Relaxed surfaces of Zr3FeN (Cmcm)

Miller indices refer to the conventional cell with roughly a = 3.3 Å, b = 11.3 Å, c = 8.8 Å. A slab's termination, or an adsorbate's site, needn't be the most stable one. Unless it was free, the lattice is the bulk crystal's, which may come from another functional.

A (130) slab (10 Fe, 10 N and 30 Zr atoms), relaxed in r2SCAN:
50
Lattice="7.5549 0 0 0 8.6914 0 0 0 26.1278" pbc="T T F"
Fe 2.205 6.519 7.477
Zr 4.879 6.519 7.753
Zr 7.528 4.862 7.953
Zr 7.528 8.175 7.953
N 5.355 4.347 8.107
N 5.355 8.69 8.107
Zr 3.2 0.469 8.389
Zr 3.2 3.877 8.389
Fe 0.986 2.173 8.622
Zr 5.895 2.173 8.558
Fe 7.529 6.519 9.887
Zr 2.661 6.519 10.091
Zr 5.416 4.877 10.39
Zr 5.416 8.16 10.39
N 3.175 0.011 10.549
N 3.175 4.335 10.549
Zr 0.932 0.541 10.822
Zr 0.932 3.805 10.822
Zr 3.689 2.173 11.026
Fe 6.338 2.173 11.128
Fe 5.343 6.519 12.517
Zr 0.429 6.519 12.576
Zr 3.163 4.87 12.791
Zr 3.163 8.167 12.791
N 0.973 0 13.064
N 0.973 4.346 13.064
Zr 6.338 0.524 13.337
Zr 6.338 3.822 13.337
Zr 1.518 2.173 13.552
Fe 4.159 2.173 13.611
Fe 3.164 6.519 15
Zr 5.813 6.519 15.101
Zr 1.015 4.887 15.305
Zr 1.015 8.15 15.305
N 6.327 4.357 15.579
N 6.327 8.681 15.579
Zr 4.085 0.532 15.738
Zr 4.085 3.814 15.738
Zr 6.841 2.173 16.036
Fe 1.972 2.173 16.241
Fe 0.96 6.519 17.506
Zr 3.607 6.519 17.57
Zr 6.302 4.814 17.738
Zr 6.302 8.223 17.738
N 4.147 0.001 18.021
N 4.147 4.345 18.021
Zr 1.974 0.516 18.175
Zr 1.974 3.83 18.175
Zr 4.623 2.173 18.375
Fe 7.297 2.173 18.651

A (011) slab (6 Fe, 6 N and 18 Zr atoms), relaxed in r2SCAN:
30
Lattice="3.3241 0 0 0 14.2969 0 0 0 24.5608" pbc="T T F"
Zr 0 1.151 7.69
Zr 1.662 3.895 7.674
Zr 1.662 7.472 8.365
N 0 9.014 8.746
Fe 0 12.818 8.772
N 1.662 1.992 8.875
Fe 0 5.39 8.892
Zr 1.662 10.455 9.268
Zr 1.662 0.097 10.2
Zr 0 2.804 10.254
Zr 1.662 5.534 10.943
Zr 0 8.249 10.961
Zr 0 12.021 11.685
Fe 1.662 9.946 12.099
N 0 6.371 12.279
N 1.662 13.52 12.282
Fe 1.662 2.796 12.461
Zr 0 0.721 12.878
Zr 0 4.495 13.598
Zr 1.662 7.21 13.614
Zr 0 9.938 14.308
Zr 1.662 12.644 14.363
Zr 1.662 2.291 15.292
Fe 0 7.354 15.665
N 1.662 10.748 15.689
N 0 3.731 15.813
Fe 0 14.222 15.792
Zr 1.662 5.274 16.195
Zr 1.662 8.845 16.888
Zr 0 11.588 16.872

A (023) slab (16 Fe, 16 N and 48 Zr atoms), relaxed in r2SCAN:
80
Lattice="3.3241 0 0 0 38.235 0 0 0 25.3217" pbc="T T F"
N 0 36.475 7.805
Fe 1.662 32.68 8.087
Fe 0 13.69 8.166
Zr 0 23.871 8.522
Zr 0 27.432 8.509
Zr 1.662 37.446 8.496
N 1.662 29.015 8.575
Zr 1.662 4.901 8.738
Zr 1.662 8.477 8.708
Zr 0 18.29 8.666
N 0 10.057 8.774
Zr 0 30.528 8.801
Zr 1.662 11.575 9.001
Zr 0 34.779 8.964
Zr 1.662 21.12 9.051
Zr 1.662 15.593 9.186
Zr 0 2.161 9.279
Fe 1.662 25.522 9.446
Fe 0 6.56 9.657
N 0 22.206 10.054
N 1.662 3.248 10.263
Fe 1.662 18.737 10.483
Fe 0 38.051 10.779
Zr 1.662 28.719 10.885
Zr 1.662 32.714 10.853
Zr 0 9.744 11.088
Zr 0 13.657 11.104
Zr 1.662 23.239 11.247
N 0 34.297 11.181
N 1.662 15.231 11.376
Zr 0 26.076 11.434
Zr 0 4.275 11.47
Zr 1.662 35.871 11.489
Zr 1.662 7.104 11.634
Zr 0 16.836 11.552
Zr 0 20.531 11.713
Fe 0 30.658 11.66
Zr 1.662 1.599 11.94
Fe 1.662 11.652 11.882
N 1.662 27.179 12.56
N 0 8.209 12.764
Fe 0 23.737 13.443
Zr 0 33.79 13.384
Zr 1.662 14.857 13.613
Fe 1.662 4.73 13.664
Zr 0 28.285 13.69
Zr 1.662 18.553 13.774
Zr 0 37.752 13.835
Zr 1.662 9.312 13.89
N 0 20.158 13.949
Zr 1.662 31.113 13.854
N 1.662 1.092 14.143
Zr 0 12.149 14.078
Zr 1.662 21.732 14.221
Zr 1.662 25.645 14.237
Zr 0 6.669 14.438
Zr 0 2.674 14.472
Fe 1.662 35.573 14.545
Fe 0 16.653 14.843
N 0 32.141 15.061
N 1.662 13.182 15.271
Fe 1.662 28.829 15.667
Fe 0 9.866 15.878
Zr 1.662 33.227 16.046
Zr 0 19.795 16.14
Zr 0 14.267 16.275
Zr 0 23.814 16.324
Zr 1.662 0.609 16.36
Zr 1.662 4.86 16.523
N 1.662 25.333 16.55
Zr 0 26.913 16.616
Zr 0 30.487 16.586
N 0 6.374 16.749
Zr 1.662 17.097 16.66
Zr 1.662 7.956 16.815
Zr 1.662 11.516 16.803
Zr 0 36.177 16.828
Fe 0 2.709 17.236
Fe 1.662 21.699 17.159
N 1.662 37.148 17.519

A (001) slab (4 Fe, 4 N and 12 Zr atoms, net moment 1.6 μB), relaxed in r2SCAN with the first 10 atoms held:
20
Lattice="3.3241 0 0 1.6621 5.6759 0 0 0 30.736" pbc="T T F"
Zr 3.324 4.175 11.846
N 0 0 12.372
Zr 1.662 1.501 12.898
Fe 3.324 2.921 14.545
Zr 1.662 4.977 14.545
Zr 1.662 1.501 16.191
N 0 0 16.717
Zr 3.324 4.175 17.244
Zr 3.324 0.699 18.89
Fe 1.662 2.754 18.89
Zr 1.662 1.482 7.663
N 3.324 0.111 7.98
Zr 3.324 4.253 8.521
Fe 1.662 2.817 10.028
Zr 3.324 0.725 10.228
Zr 3.324 4.203 20.574
N 3.324 0.007 21.082
Zr 1.662 1.529 21.56
Fe 3.324 2.907 23.235
Zr 1.662 5.092 23.172

A (131) slab (20 Fe, 20 N and 60 Zr atoms), relaxed in r2SCAN:
100
Lattice="7.5549 0 0 -3.1672 18.0861 0 0 0 27.3144" pbc="T T F"
Fe 3.29 2.083 7.583
Zr 0.705 2.061 7.734
N 0.047 4.224 7.707
Zr 2.215 4.781 7.749
Fe 4.426 6.479 7.718
Zr 5.463 3.747 7.91
Zr -0.455 6.399 7.99
Zr 2.175 7.97 8.618
Zr 4.19 16.849 8.615
N -0.006 8.391 8.903
N 2.247 17.382 9.092
Zr 0.072 17.775 9.225
Zr 5.383 8.746 9.314
Fe 0.993 1.052 9.919
Zr 5.91 1.284 9.857
Zr 0.513 10.34 9.924
Fe 2.167 5.845 10.025
Fe 3.161 10.303 10.016
Zr 3.128 2.862 10.113
N 5.37 3.515 10.063
Zr 0.075 4.097 10.088
N -0.028 12.522 10.082
Zr 2.166 13.063 10.075
Zr 4.862 5.736 10.226
Zr 5.35 11.985 10.237
Fe 4.401 14.768 10.17
Zr -0.564 14.683 10.258
Zr 2.211 16.211 10.914
Zr 0.054 7.255 10.964
N 0.01 16.668 11.199
N 5.364 7.704 11.263
Zr -2.185 17.095 11.616
Zr 3.124 8.131 11.668
Zr 3.7 0.559 12.284
Zr 5.352 3.366 12.327
Zr -1.681 9.64 12.328
Fe 6.346 0.534 12.379
N 3.158 2.781 12.424
Fe 0.968 9.61 12.402
Zr 0.04 12.41 12.425
Zr 0.966 2.192 12.535
Fe -0.023 5.057 12.532
N 5.363 11.841 12.455
Fe 2.178 13.991 12.463
Zr 2.617 5.009 12.569
Zr 3.123 11.276 12.587
Zr 4.842 14.057 12.638
Zr 5.351 6.548 13.258
Zr 0.028 15.552 13.267
N 3.167 6.973 13.656
N -2.194 16.016 13.657
Zr 3.14 16.48 14.046
Zr 0.984 7.398 14.055
Zr 3.212 2.67 14.726
Zr 3.718 8.937 14.744
Zr -1.674 17.975 14.675
Fe -1.197 8.889 14.781
Zr 5.369 11.754 14.778
Zr 6.295 1.536 14.888
N 0.972 2.105 14.858
Fe 5.367 4.336 14.911
N 3.177 11.165 14.889
Fe -0.011 13.412 14.934
Fe 0.99 18.041 14.85
Zr 0.461 4.306 14.985
Zr 0.983 10.58 14.986
Zr 2.635 13.387 15.03
Zr 3.211 5.816 15.645
Zr -2.202 14.937 15.697
N 0.97 6.242 16.05
N 3.158 15.364 16.114
Zr 6.281 6.691 16.349
Zr 0.957 15.821 16.399
Zr 0.985 1.962 17.076
Zr 1.473 8.21 17.087
Fe -1.233 17.264 17.143
Zr 3.731 17.349 17.055
Zr 4.169 0.883 17.238
N 6.363 1.424 17.231
Zr -1.295 9.849 17.225
N 0.965 10.431 17.25
Zr 3.207 11.084 17.2
Fe 3.174 3.644 17.297
Fe 4.168 8.101 17.288
Zr 5.822 3.607 17.389
Fe -2.214 12.894 17.394
Zr 0.425 12.662 17.456
Zr 0.952 5.2 17.999
Zr 3.096 14.257 18.088
N 0.921 14.65 18.221
N 6.341 5.555 18.41
Zr 4.16 5.976 18.695
Zr -1.022 15.183 18.698
Zr -0.765 7.547 19.323
Zr 0.871 10.199 19.403
Fe 1.909 7.467 19.595
Zr 4.12 9.164 19.564
N -1.267 9.722 19.606
Zr -1.925 11.885 19.579
Fe 3.045 11.862 19.731
